Relaxed point defects in SiBe15B2C6 (P-4m2)

Each is one defect in a periodic cell, named by the atoms that it adds and removes. Nearby atoms may have rearranged, and its site needn't be the most stable one. Unless it was free, the lattice is the bulk crystal's, which may come from another functional.

Be in place of one Si atom (B32Be241C96Si15, charge -2), relaxed in r2SCAN:
384
Lattice="12.4879 0 0 0 12.4879 0 0 0 17.6956" pbc="T T T"
Be 0 0 0.001
Be 1.494 1.495 0
Be 10.994 1.495 0
Be 4.674 1.552 0.006
Be 7.813 1.552 0.005
Si 0 3.091 0.025
Si 3.095 3.096 0
Si 9.392 3.096 0
Be 4.674 4.674 0
Be 7.813 4.674 0
Si 0 6.244 0.003
Si 3.113 6.244 0.003
Si 6.244 6.244 0
Si 9.375 6.244 0.002
Be 4.674 7.814 0
Be 7.813 7.813 0
Si 0 9.397 0.025
Si 3.095 9.392 0
Si 6.244 9.375 -0.002
Si 9.392 9.392 0
Be 4.674 10.936 0.005
Be 7.813 10.936 0.006
Be 1.494 10.993 0
Be 10.994 10.993 0
B 0 1.561 1.193
B 3.121 1.551 1.184
B 6.244 1.558 1.183
B 9.367 1.551 1.184
B 0 4.685 1.18
B 3.118 4.676 1.178
B 6.244 4.679 1.179
B 9.37 4.676 1.178
B 0 7.802 1.18
B 3.118 7.812 1.178
B 6.244 7.808 1.179
B 9.37 7.812 1.178
B 0 10.927 1.193
B 3.121 10.937 1.184
B 6.244 10.93 1.183
B 9.367 10.937 1.184
Be 0 0 2.293
Be 1.541 1.553 2.314
Be 4.678 1.555 2.336
Be 7.81 1.555 2.336
Be 10.947 1.554 2.314
Be 1.556 4.677 2.339
Be 4.679 4.678 2.336
Be 7.809 4.678 2.336
Be 10.932 4.677 2.339
Be 1.556 7.811 2.339
Be 4.679 7.81 2.336
Be 7.809 7.81 2.336
Be 10.932 7.811 2.339
Be 1.54 10.935 2.314
Be 4.678 10.933 2.336
Be 7.81 10.933 2.336
Be 10.947 10.934 2.314
Be 3.112 0 2.382
Be 6.244 0 2.393
Be 9.376 0 2.382
Be 0 3.101 2.37
Be 3.114 3.111 2.387
Be 6.244 3.117 2.39
Be 9.374 3.111 2.387
Be 0 6.244 2.383
Be 3.116 6.244 2.386
Be 6.244 6.244 2.388
Be 9.371 6.244 2.386
Be 0 9.387 2.37
Be 3.114 9.377 2.387
Be 6.244 9.371 2.39
Be 9.374 9.377 2.387
C 1.568 0 3.456
C 4.686 0 3.458
C 7.802 0 3.458
C 10.92 0 3.456
C 1.564 3.127 3.458
C 4.683 3.122 3.455
C 7.805 3.122 3.455
C 10.924 3.127 3.458
C 1.562 6.244 3.455
C 4.682 6.244 3.453
C 7.805 6.244 3.453
C 10.926 6.244 3.455
C 1.564 9.361 3.458
C 4.683 9.366 3.455
C 7.805 9.366 3.455
C 10.924 9.361 3.458
Be 0 0 4.494
Be 3.118 0 4.525
Be 6.244 0 4.532
Be 9.369 0 4.525
Be 1.56 1.558 4.502
Be 4.681 1.56 4.516
Be 7.806 1.56 4.516
Be 10.927 1.558 4.502
Be 0 3.122 4.523
Be 3.117 3.121 4.53
Be 6.244 3.12 4.532
Be 9.37 3.121 4.53
Be 1.561 4.68 4.513
Be 4.681 4.681 4.515
Be 7.806 4.682 4.515
Be 10.927 4.68 4.513
Be 0 6.244 4.53
Be 3.12 6.244 4.532
Be 6.244 6.244 4.531
Be 9.368 6.244 4.532
Be 1.561 7.808 4.513
Be 4.681 7.806 4.515
Be 7.806 7.806 4.515
Be 10.927 7.808 4.513
Be 0 9.366 4.523
Be 3.117 9.367 4.53
Be 6.244 9.368 4.532
Be 9.37 9.367 4.53
Be 1.56 10.93 4.502
Be 4.681 10.928 4.516
Be 7.806 10.928 4.516
Be 10.928 10.93 4.502
C 0 1.562 5.603
C 3.124 1.562 5.61
C 6.244 1.562 5.611
C 9.364 1.562 5.61
C 0 4.685 5.609
C 3.123 4.684 5.61
C 6.244 4.683 5.609
C 9.365 4.684 5.61
C 0 7.803 5.609
C 3.123 7.804 5.61
C 6.244 7.804 5.609
C 9.365 7.804 5.61
C 0 10.926 5.603
C 3.124 10.926 5.61
C 6.244 10.926 5.611
C 9.364 10.926 5.61
Be 0 0 6.674
Be 3.122 0 6.685
Be 6.244 0 6.689
Be 9.366 0 6.685
Be 1.559 1.56 6.677
Be 4.682 1.561 6.682
Be 7.806 1.561 6.682
Be 10.929 1.56 6.677
Be 0 3.121 6.682
Be 3.122 3.121 6.687
Be 6.244 3.121 6.688
Be 9.366 3.121 6.687
Be 1.56 4.683 6.682
Be 4.682 4.683 6.683
Be 7.806 4.683 6.683
Be 10.928 4.683 6.682
Be 0 6.244 6.685
Be 3.122 6.244 6.687
Be 6.244 6.244 6.688
Be 9.366 6.244 6.687
Be 1.56 7.805 6.682
Be 4.682 7.805 6.683
Be 7.806 7.805 6.683
Be 10.928 7.805 6.682
Be 0 9.367 6.682
Be 3.122 9.367 6.687
Be 6.244 9.367 6.688
Be 9.366 9.367 6.687
Be 1.559 10.928 6.677
Be 4.682 10.927 6.683
Be 7.806 10.927 6.682
Be 10.929 10.928 6.677
C 1.561 0 7.767
C 4.683 0 7.769
C 7.804 0 7.769
C 10.927 0 7.767
C 1.561 3.122 7.768
C 4.683 3.122 7.769
C 7.805 3.122 7.769
C 10.927 3.122 7.768
C 1.561 6.244 7.769
C 4.683 6.244 7.769
C 7.805 6.244 7.769
C 10.927 6.244 7.769
C 1.561 9.366 7.768
C 4.683 9.366 7.769
C 7.805 9.366 7.769
C 10.927 9.366 7.768
Be 0 0 8.848
Be 3.121 0 8.848
Be 6.244 0 8.848
Be 9.367 0 8.848
Be 1.56 1.56 8.848
Be 4.683 1.561 8.849
Be 7.805 1.561 8.849
Be 10.928 1.56 8.848
Be 0 3.121 8.848
Be 3.121 3.121 8.848
Be 6.244 3.121 8.848
Be 9.367 3.121 8.848
Be 1.561 4.683 8.847
Be 4.683 4.683 8.848
Be 7.805 4.683 8.848
Be 10.927 4.683 8.847
Be 0 6.244 8.848
Be 3.121 6.244 8.848
Be 6.244 6.244 8.848
Be 9.366 6.244 8.848
Be 1.561 7.805 8.847
Be 4.683 7.805 8.848
Be 7.805 7.805 8.848
Be 10.927 7.805 8.847
Be 0 9.367 8.848
Be 3.121 9.367 8.848
Be 6.244 9.367 8.848
Be 9.367 9.367 8.848
Be 1.56 10.928 8.848
Be 4.683 10.927 8.849
Be 7.805 10.927 8.849
Be 10.928 10.928 8.848
C 0 1.561 9.929
C 3.122 1.561 9.928
C 6.244 1.561 9.927
C 9.366 1.561 9.928
C 0 4.683 9.926
C 3.122 4.683 9.927
C 6.244 4.683 9.927
C 9.366 4.683 9.927
C 0 7.805 9.927
C 3.122 7.805 9.927
C 6.244 7.805 9.927
C 9.366 7.805 9.927
C 0 10.927 9.929
C 3.122 10.927 9.928
C 6.244 10.927 9.927
C 9.366 10.927 9.928
Be 0 0 11.022
Be 3.121 0 11.014
Be 6.244 0 11.01
Be 9.367 0 11.014
Be 1.56 1.559 11.019
Be 4.683 1.56 11.014
Be 7.805 1.56 11.014
Be 10.928 1.559 11.019
Be 0 3.122 11.011
Be 3.121 3.122 11.009
Be 6.244 3.122 11.009
Be 9.367 3.122 11.009
Be 1.561 4.682 11.013
Be 4.683 4.682 11.013
Be 7.805 4.682 11.013
Be 10.927 4.682 11.013
Be 0 6.244 11.007
Be 3.121 6.244 11.008
Be 6.244 6.244 11.008
Be 9.366 6.244 11.008
Be 1.56 7.806 11.013
Be 4.683 7.806 11.013
Be 7.805 7.806 11.013
Be 10.927 7.806 11.013
Be 0 9.367 11.011
Be 3.121 9.366 11.009
Be 6.244 9.366 11.009
Be 9.367 9.366 11.009
Be 1.56 10.929 11.019
Be 4.683 10.928 11.014
Be 7.805 10.928 11.014
Be 10.928 10.929 11.019
C 1.562 0 12.093
C 4.685 0 12.087
C 7.803 0 12.087
C 10.926 0 12.093
C 1.562 3.124 12.087
C 4.684 3.123 12.086
C 7.804 3.124 12.086
C 10.926 3.124 12.087
C 1.562 6.244 12.085
C 4.683 6.244 12.087
C 7.804 6.244 12.087
C 10.926 6.244 12.085
C 1.562 9.365 12.087
C 4.684 9.365 12.086
C 7.804 9.365 12.086
C 10.926 9.365 12.087
Be 0 0 13.203
Be 3.121 0 13.173
Be 6.244 0 13.166
Be 9.366 0 13.173
Be 1.558 1.561 13.194
Be 4.68 1.561 13.183
Be 7.808 1.561 13.183
Be 10.93 1.56 13.194
Be 0 3.119 13.171
Be 3.121 3.117 13.166
Be 6.244 3.12 13.164
Be 9.366 3.117 13.166
Be 1.56 4.682 13.18
Be 4.681 4.682 13.181
Be 7.806 4.682 13.181
Be 10.928 4.682 13.18
Be 0 6.244 13.163
Be 3.12 6.244 13.164
Be 6.244 6.244 13.165
Be 9.367 6.244 13.164
Be 1.56 7.807 13.18
Be 4.681 7.806 13.181
Be 7.806 7.806 13.181
Be 10.928 7.807 13.18
Be 0 9.37 13.171
Be 3.121 9.371 13.166
Be 6.244 9.368 13.164
Be 9.366 9.371 13.166
Be 1.558 10.928 13.194
Be 4.68 10.927 13.183
Be 7.808 10.927 13.183
Be 10.93 10.928 13.194
C 0 1.568 14.241
C 3.127 1.564 14.238
C 6.244 1.562 14.241
C 9.361 1.564 14.238
C 0 4.686 14.238
C 3.122 4.683 14.241
C 6.244 4.683 14.243
C 9.366 4.683 14.241
C 0 7.802 14.238
C 3.122 7.805 14.241
C 6.244 7.806 14.243
C 9.366 7.805 14.241
C 0 10.92 14.241
C 3.127 10.924 14.238
C 6.244 10.926 14.241
C 9.361 10.924 14.238
Be 3.101 0 15.327
Be 6.244 0 15.313
Be 9.387 0 15.327
Be 0 3.113 15.314
Be 3.111 3.114 15.309
Be 6.244 3.117 15.31
Be 9.377 3.114 15.309
Be 0 6.244 15.303
Be 3.117 6.244 15.306
Be 6.244 6.244 15.309
Be 9.371 6.244 15.306
Be 0 9.375 15.314
Be 3.111 9.374 15.309
Be 6.244 9.372 15.31
Be 9.377 9.374 15.309
Be 0 -0.001 15.403
Be 1.553 1.541 15.382
Be 10.935 1.541 15.382
Be 4.677 1.556 15.357
Be 7.811 1.556 15.357
Be 1.555 4.679 15.36
Be 4.678 4.679 15.36
Be 7.81 4.679 15.36
Be 10.933 4.679 15.359
Be 1.555 7.81 15.359
Be 4.678 7.809 15.36
Be 7.81 7.809 15.36
Be 10.933 7.81 15.359
Be 1.554 10.947 15.382
Be 4.677 10.932 15.357
Be 7.811 10.932 15.357
Be 10.934 10.947 15.382
B 1.56 0 16.503
B 4.686 0 16.516
B 7.802 0 16.516
B 10.927 0 16.503
B 1.551 3.122 16.512
B 4.676 3.118 16.518
B 7.811 3.118 16.518
B 10.937 3.122 16.512
B 1.558 6.244 16.513
B 4.68 6.244 16.517
B 7.808 6.244 16.517
B 10.929 6.244 16.513
B 1.551 9.367 16.512
B 4.676 9.37 16.518
B 7.811 9.37 16.518
B 10.937 9.366 16.512
Si 3.09 0 17.671
Si 6.244 0 17.693
Si 9.398 0 17.671
Si 6.244 3.113 17.694
Be 1.552 4.675 17.69
Be 10.936 4.675 17.69
Be 1.552 7.813 17.69
Be 10.936 7.813 17.69
